Relaxed structures from a DFT study of these cases:
- S in place of one Al atom in the top plane of the Al-terminated RuAl(100) surface
- S in place of one Al atom 2.8 Å below the Al-terminated RuAl(100) surface
- S in place of one Al atom 5.8 Å below the Al-terminated RuAl(100) surface

They can include metastable forms, forms that only their symmetry keeps from distorting, and reference structures, such as a clean host or a free molecule. Many lattices were held, and may come from another functional. Learned potentials proposed many of the starting structures, and made any amorphous part.

A slab (39 Al, 32 Ru and 1 S atoms), relaxed in rev-vdW-DF2 with the first 24 atoms held:
72
Lattice="8.4615 0 0 0 8.4615 0 0 0 25.5" pbc="T T F"
Al 0 0 5.5
Al 4.231 0 5.5
Al 2.115 2.115 5.5
Al 6.346 2.115 5.5
Al 0 4.231 5.5
Al 4.231 4.231 5.5
Al 2.115 6.346 5.5
Al 6.346 6.346 5.5
Ru 2.115 0 6.996
Ru 6.346 0 6.996
Ru 0 2.115 6.996
Ru 4.231 2.115 6.996
Ru 2.115 4.231 6.996
Ru 6.346 4.231 6.996
Ru 0 6.346 6.996
Ru 4.231 6.346 6.996
Al 0 0 8.492
Al 4.231 0 8.492
Al 2.115 2.115 8.492
Al 6.346 2.115 8.492
Al 0 4.231 8.492
Al 4.231 4.231 8.492
Al 2.115 6.346 8.492
Al 6.346 6.346 8.492
Ru 2.115 0 9.988
Ru 6.346 0 9.988
Ru 0 2.116 9.985
Ru 4.231 2.115 9.988
Ru 2.115 4.231 9.985
Ru 6.346 4.231 9.985
Ru 0 6.346 9.985
Ru 4.231 6.347 9.988
Al 0 0 11.472
Al 4.231 0 11.476
Al 2.114 2.117 11.475
Al 6.347 2.117 11.475
Al 0 4.231 11.47
Al 4.231 4.231 11.472
Al 2.114 6.346 11.475
Al 6.347 6.346 11.475
Ru 2.111 0.001 12.975
Ru 6.35 0.001 12.975
Ru 0 2.114 12.965
Ru 4.23 2.12 12.975
Ru 2.117 4.231 12.965
Ru 6.344 4.231 12.965
Ru 0 6.349 12.965
Ru 4.23 6.343 12.975
Al 0 0 14.447
Al 4.23 0.001 14.405
Al -0.001 4.232 14.428
Al 4.231 4.232 14.448
Al 2.129 2.103 14.451
Al 6.332 2.102 14.451
Al 2.129 6.361 14.451
Al 6.332 6.361 14.452
Ru -0.001 2.097 15.972
Ru 2.134 4.232 15.972
Ru 6.326 4.232 15.973
Ru -0.001 6.366 15.972
Ru 2.185 0.001 16.109
Ru 6.276 0.001 16.11
Ru 4.23 2.046 16.109
Ru 4.23 6.417 16.11
Al -0.001 4.231 17.22
Al 0 0 17.273
S 4.23 0.001 17.295
Al 2.056 2.175 17.29
Al 6.405 2.175 17.29
Al 4.23 4.231 17.273
Al 2.056 6.288 17.29
Al 6.405 6.288 17.291

A slab (39 Al, 32 Ru and 1 S atoms), relaxed in rev-vdW-DF2 with the first 24 atoms held:
72
Lattice="8.4615 0 0 0 8.4615 0 0 0 25.5" pbc="T T F"
Al 0 0 5.5
Al 4.231 0 5.5
Al 2.115 2.115 5.5
Al 6.346 2.115 5.5
Al 0 4.231 5.5
Al 4.231 4.231 5.5
Al 2.115 6.346 5.5
Al 6.346 6.346 5.5
Ru 2.115 0 6.996
Ru 6.346 0 6.996
Ru 0 2.115 6.996
Ru 4.231 2.115 6.996
Ru 2.115 4.231 6.996
Ru 6.346 4.231 6.996
Ru 0 6.346 6.996
Ru 4.231 6.346 6.996
Al 0 0 8.492
Al 4.231 0 8.492
Al 2.115 2.115 8.492
Al 6.346 2.115 8.492
Al 0 4.231 8.492
Al 4.231 4.231 8.492
Al 2.115 6.346 8.492
Al 6.346 6.346 8.492
Ru 2.107 0 9.993
Ru 6.356 0 9.993
Ru 0 2.114 9.993
Ru 4.231 2.126 9.98
Ru 2.114 4.231 9.989
Ru 6.348 4.231 9.99
Ru 0 6.348 9.993
Ru 4.231 6.335 9.98
Al 4.232 0 11.384
Al 8.46 0 11.487
Al 2.122 2.103 11.483
Al 6.34 2.102 11.483
Al 0.001 4.231 11.479
Al 4.231 4.231 11.48
Al 2.122 6.359 11.483
Al 6.34 6.36 11.483
Ru 0.001 2.079 12.965
Ru 4.232 2.084 12.977
Ru 2.117 4.231 12.958
Ru 6.347 4.231 12.957
Ru 0.001 6.383 12.965
Ru 4.232 6.378 12.977
Ru 2.235 0 13.088
Ru 6.226 0 13.092
S 4.227 0 14.352
Al 2.036 2.18 14.444
Al 6.427 2.179 14.446
Al 0 4.231 14.437
Al 4.232 4.231 14.408
Al 2.036 6.282 14.444
Al 6.427 6.282 14.446
Al 0.001 0 14.471
Ru 4.233 1.975 15.831
Ru 4.233 6.487 15.831
Ru 2.155 4.231 16.037
Ru 6.308 4.231 16.041
Ru 2.116 0 16.069
Ru 6.35 0 16.075
Ru 0.001 2.13 16.05
Ru 0.001 6.331 16.05
Al 4.23 4.231 17.227
Al 0.003 0 17.289
Al 2.163 2.117 17.267
Al 6.301 2.117 17.269
Al 0.002 4.231 17.283
Al 2.164 6.345 17.267
Al 6.301 6.345 17.269
Al 4.233 0 17.376

A slab (39 Al, 32 Ru and 1 S atoms), relaxed in rev-vdW-DF2 with the first 24 atoms held:
72
Lattice="8.4615 0 0 0 8.4615 0 0 0 25.5" pbc="T T F"
Al 0 0 5.5
Al 4.231 0 5.5
Al 2.115 2.115 5.5
Al 6.346 2.115 5.5
Al 0 4.231 5.5
Al 4.231 4.231 5.5
Al 2.115 6.346 5.5
Al 6.346 6.346 5.5
Ru 2.115 0 6.996
Ru 6.346 0 6.996
Ru 0 2.115 6.996
Ru 4.231 2.115 6.996
Ru 2.115 4.231 6.996
Ru 6.346 4.231 6.996
Ru 0 6.346 6.996
Ru 4.231 6.346 6.996
Al 0 0 8.492
Al 4.231 0 8.492
Al 2.115 2.115 8.492
Al 6.346 2.115 8.492
Al 0 4.231 8.492
Al 4.231 4.231 8.492
Al 2.115 6.346 8.492
Al 6.346 6.346 8.492
Ru 4.23 2.095 9.963
Ru 2.094 4.231 9.963
Ru 6.367 4.231 9.963
Ru 4.23 6.367 9.963
Ru 2.037 0.001 10.054
Ru 6.423 0 10.054
Ru 0 2.039 10.054
Ru 0 6.424 10.054
Al 4.23 0.001 11.476
S 8.461 0.001 11.477
Al 2.194 2.195 11.472
Al 6.266 2.196 11.472
Al 4.23 4.232 11.47
Al 8.461 4.232 11.476
Al 2.194 6.268 11.472
Al 6.266 6.268 11.472
Ru 2.028 0.002 12.899
Ru 6.43 0.002 12.899
Ru 8.46 2.032 12.899
Ru 8.46 6.434 12.899
Ru 4.229 2.099 12.986
Ru 2.096 4.232 12.986
Ru 6.363 4.232 12.986
Ru 4.229 6.366 12.986
Al 4.229 0.003 14.43
Al 2.103 2.107 14.438
Al 6.355 2.107 14.438
Al 4.229 4.233 14.445
Al 8.459 4.233 14.43
Al 2.103 6.359 14.437
Al 6.355 6.359 14.438
Al 8.459 0.003 14.53
Ru 2.115 0.003 15.997
Ru 6.342 0.003 15.998
Ru 4.228 2.115 16
Ru 8.459 2.12 15.998
Ru 2.109 4.234 16
Ru 6.347 4.234 16
Ru 8.459 6.348 15.997
Ru 4.228 6.353 16
Al 4.228 0.004 17.258
Al 8.46 0.002 17.272
Al 2.114 2.121 17.255
Al 6.341 2.121 17.255
Al 4.228 4.234 17.252
Al 8.459 4.234 17.258
Al 2.114 6.348 17.255
Al 6.341 6.348 17.255
